Relaxed structures from a DFT study of perovskite SrTiO3; (110) film clamped to the lattice of SrVO3

They can include metastable forms, forms that only their symmetry keeps from distorting, and reference structures, such as a clean host or a free molecule. Many lattices were held, and may come from another functional. Learned potentials proposed many of the starting structures, and made any amorphous part.

A crystal, started in the perovskite structure (SrTiO3), relaxed in LDA while clamped as a (110) film:
{"group": "C2/m", "cell": {"a": 7.693, "b": 7.552, "c": 5.34, "beta": 133.96}, "sites": [["O", "4g", 0, 0.2731, 0], ["O", "4h", 0, 0.273, 0.5], ["O", "4i", 0.204, 0, 0.9541], ["Sr", "4i", 0.2489, 0, 0.4989], ["Ti", "4e", 0.25, 0.25, 0]]}
